Relaxed structures: Fm-3m BaF2(111) on Pnma Sb2S3(100)

5 cells of BaF2(111) on 2 of Sb2S3(100), with [1-21] along [010]; the film is strained by +3.1% and +1.8% in the plane and −1.9% along its normal. The learned potential PET-MAD placed the film on the substrate, for up to three pairs of terminations. DFT then relaxed up to 6 Å on each side of the interface, with the rest of the substrate held and the rest of the film rigid, and the same atoms of each slab alone.

The interface (30 Ba, 60 F, 48 S and 32 Sb atoms), relaxed in r2SCAN+rVV10:
170
Lattice="-7.6777 0 0 -3.8389 -11.2201 0 0 0 56" pbc="T T F"
S -10.566 -9.139 6.521
S -6.727 -9.139 6.521
Sb -8.645 -10.792 7.211
Sb -4.806 -10.792 7.211
S -8.645 -6.275 7.262
S -4.806 -6.275 7.262
S -6.722 -1.448 8.338
S -2.883 -1.448 8.338
Sb -6.726 -7.391 8.449
Sb -2.887 -7.391 8.449
Sb -8.642 -3.622 9.198
Sb -4.803 -3.622 9.198
S -8.642 -9.914 9.481
S -4.803 -9.914 9.481
S -6.724 -4.971 10.233
S -2.885 -4.971 10.233
Sb -6.729 -0.419 10.574
Sb -2.89 -0.419 10.574
S -4.805 -2.197 11.249
S -0.966 -2.197 11.249
S -6.718 -7.751 12.252
S -2.879 -7.751 12.252
Sb -8.637 -5.997 12.904
Sb -4.799 -5.997 12.904
S -8.637 -10.539 13.176
S -4.799 -10.539 13.176
S -6.718 -4.241 14.024
S -2.879 -4.241 14.024
Sb -10.557 -9.272 14.269
Sb -6.718 -9.272 14.269
Sb -4.799 -1.948 14.925
Sb -0.96 -1.948 14.925
S -8.637 -6.979 15.17
S -4.799 -6.979 15.17
S -6.718 -0.681 16.018
S -2.879 -0.681 16.018
Sb -6.718 -5.224 16.29
Sb -2.879 -5.224 16.29
S -8.637 -3.47 16.942
S -4.799 -3.47 16.942
S -10.557 -9.08 17.973
S -6.718 -9.08 17.973
Sb -8.637 -10.834 18.625
Sb -4.799 -10.834 18.625
S -8.637 -6.291 18.897
S -4.799 -6.291 18.897
S -6.718 -1.369 19.746
S -2.879 -1.369 19.746
Sb -6.718 -7.558 19.991
Sb -2.879 -7.558 19.991
Sb -8.637 -3.662 20.646
Sb -4.799 -3.662 20.646
S -8.637 -9.851 20.891
S -4.799 -9.851 20.891
S -6.718 -4.929 21.74
S -2.879 -4.929 21.74
Sb -6.718 -0.387 22.011
Sb -2.879 -0.387 22.011
S -4.799 -2.14 22.664
S -0.96 -2.14 22.664
S -6.704 -7.786 23.637
S -2.847 -7.787 23.711
Sb -8.625 -5.998 24.328
Sb -4.728 -5.965 24.349
S -8.633 -10.577 24.659
S -4.757 -10.566 24.651
S -6.687 -4.289 25.414
S -2.866 -4.311 25.49
Sb -10.534 -9.305 25.712
Sb -6.693 -9.155 25.693
Sb -4.757 -1.782 26.364
Sb -0.938 -1.783 26.366
S -4.827 -7.065 26.564
S -8.558 -7.045 26.577
Sb -6.713 -5.386 27.587
S -6.689 -0.652 27.575
S -2.836 -0.656 27.558
Sb -2.894 -4.993 27.935
S -8.591 -3.493 28.319
S -4.784 -3.415 28.355
F -6.82 -6.854 30.413
F -2.968 -4.764 30.369
F -10.638 -9.109 30.537
F -2.973 -0.09 30.745
F -6.817 -2.379 30.921
Ba -5.512 -9.104 31.275
Ba -9.355 -6.947 31.317
Ba -1.699 -2.316 31.31
Ba -5.534 -0.155 31.251
Ba -5.597 -4.618 31.37
F -4.258 -6.849 32.147
F -8.077 -9.081 32.153
F -8.163 -4.695 32.154
F -4.203 -2.472 32.163
F -0.414 -0.076 32.154
F -5.519 -9.103 33.9
F -9.369 -6.896 33.922
F -1.677 -2.379 33.934
F -5.513 -0.144 33.886
F -5.541 -4.639 33.957
Ba -8.08 -9.131 34.768
Ba -4.251 -6.881 34.778
Ba -8.106 -4.629 34.777
Ba -4.251 -2.381 34.769
Ba -0.402 -0.14 34.76
F -10.654 -9.121 35.618
F -6.815 -6.877 35.618
F -2.976 -4.633 35.618
F -6.815 -2.389 35.618
F -2.976 -0.145 35.618
F -8.084 -9.119 37.419
F -4.245 -6.875 37.419
F -8.084 -4.631 37.419
F -4.245 -2.387 37.419
F -0.407 -0.143 37.419
Ba -10.648 -9.12 38.262
Ba -6.81 -6.876 38.262
Ba -2.971 -4.631 38.262
Ba -6.81 -2.388 38.262
Ba -2.971 -0.143 38.262
F -5.535 -9.121 39.103
F -9.374 -6.877 39.103
F -5.535 -4.633 39.103
F -1.696 -2.389 39.103
F -5.535 -0.145 39.103
F -10.644 -9.119 40.904
F -6.805 -6.875 40.904
F -2.966 -4.631 40.904
F -6.805 -2.387 40.904
F -2.966 -0.143 40.904
Ba -5.53 -9.12 41.746
Ba -9.369 -6.876 41.746
Ba -5.53 -4.631 41.746
Ba -1.691 -2.388 41.746
Ba -5.53 -0.143 41.746
F -8.095 -9.121 42.588
F -4.256 -6.877 42.588
F -8.095 -4.633 42.588
F -4.256 -2.389 42.588
F -0.417 -0.145 42.588
F -5.525 -9.119 44.388
F -9.364 -6.875 44.388
F -5.525 -4.631 44.388
F -1.686 -2.387 44.388
F -5.525 -0.143 44.388
Ba -8.095 -9.12 45.243
Ba -4.257 -6.876 45.243
Ba -8.095 -4.631 45.243
Ba -4.257 -2.388 45.243
Ba -0.418 -0.143 45.243
F -10.654 -9.118 46.103
F -6.815 -6.874 46.103
F -2.976 -4.63 46.103
F -6.815 -2.386 46.103
F -2.976 -0.142 46.103
F -8.086 -9.12 47.865
F -4.248 -6.876 47.865
F -8.086 -4.632 47.865
F -4.248 -2.388 47.865
F -0.409 -0.144 47.865
Ba -10.651 -9.122 48.717
Ba -6.812 -6.878 48.717
Ba -2.973 -4.634 48.717
Ba -6.812 -2.39 48.717
Ba -2.973 -0.146 48.717
F -5.53 -9.118 49.467
F -9.369 -6.874 49.467
F -5.53 -4.63 49.467
F -1.691 -2.386 49.467
F -5.53 -0.142 49.467

The strained slab of Fm-3m BaF2(111) alone (30 Ba and 60 F atoms), relaxed in r2SCAN+rVV10:
90
Lattice="-7.6777 0 0 -3.8389 -11.2201 0 0 0 32" pbc="T T F"
F -10.639 -9.126 6.538
F -6.801 -6.88 6.536
F -2.962 -4.636 6.54
F -6.8 -2.393 6.542
F -2.962 -0.15 6.54
Ba -5.524 -9.125 7.288
Ba -9.363 -6.882 7.287
Ba -5.525 -4.638 7.288
Ba -1.688 -2.393 7.287
Ba -5.525 -0.15 7.287
F -8.085 -9.125 8.139
F -4.246 -6.882 8.139
F -8.087 -4.636 8.138
F -4.246 -2.392 8.139
F -0.408 -0.148 8.139
F -5.518 -9.12 9.9
F -9.356 -6.875 9.9
F -5.517 -4.633 9.9
F -1.68 -2.39 9.899
F -5.519 -0.144 9.901
Ba -8.083 -9.121 10.761
Ba -4.244 -6.878 10.762
Ba -8.083 -4.633 10.761
Ba -4.245 -2.389 10.761
Ba -0.406 -0.146 10.762
F -10.647 -9.121 11.615
F -6.808 -6.877 11.615
F -2.969 -4.633 11.615
F -6.808 -2.389 11.615
F -2.969 -0.144 11.615
F -8.077 -9.119 13.416
F -4.238 -6.875 13.416
F -8.077 -4.631 13.416
F -4.238 -2.386 13.416
F -0.399 -0.142 13.416
Ba -10.641 -9.119 14.259
Ba -6.802 -6.875 14.259
Ba -2.963 -4.631 14.259
Ba -6.802 -2.387 14.259
Ba -2.963 -0.143 14.259
F -5.528 -9.121 15.1
F -9.367 -6.877 15.1
F -5.528 -4.633 15.1
F -1.689 -2.389 15.1
F -5.528 -0.144 15.1
F -10.636 -9.119 16.901
F -6.797 -6.875 16.901
F -2.959 -4.631 16.901
F -6.797 -2.386 16.901
F -2.959 -0.142 16.901
Ba -5.523 -9.119 17.743
Ba -9.361 -6.875 17.743
Ba -5.523 -4.631 17.743
Ba -1.684 -2.387 17.743
Ba -5.523 -0.143 17.743
F -8.087 -9.121 18.585
F -4.248 -6.877 18.585
F -8.087 -4.633 18.585
F -4.248 -2.389 18.585
F -0.41 -0.144 18.585
F -5.518 -9.119 20.386
F -9.357 -6.875 20.386
F -5.518 -4.631 20.386
F -1.679 -2.386 20.386
F -5.518 -0.142 20.386
Ba -8.088 -9.119 21.24
Ba -4.249 -6.875 21.24
Ba -8.088 -4.631 21.24
Ba -4.249 -2.387 21.24
Ba -0.411 -0.143 21.24
F -10.646 -9.118 22.1
F -6.807 -6.874 22.1
F -2.969 -4.63 22.1
F -6.807 -2.386 22.1
F -2.969 -0.142 22.1
F -8.079 -9.12 23.862
F -4.24 -6.876 23.862
F -8.079 -4.632 23.862
F -4.24 -2.388 23.862
F -0.402 -0.144 23.862
Ba -10.644 -9.122 24.714
Ba -6.805 -6.878 24.714
Ba -2.966 -4.634 24.714
Ba -6.805 -2.39 24.714
Ba -2.966 -0.146 24.714
F -5.523 -9.118 25.464
F -9.362 -6.874 25.464
F -5.523 -4.63 25.464
F -1.684 -2.386 25.464
F -5.523 -0.142 25.464
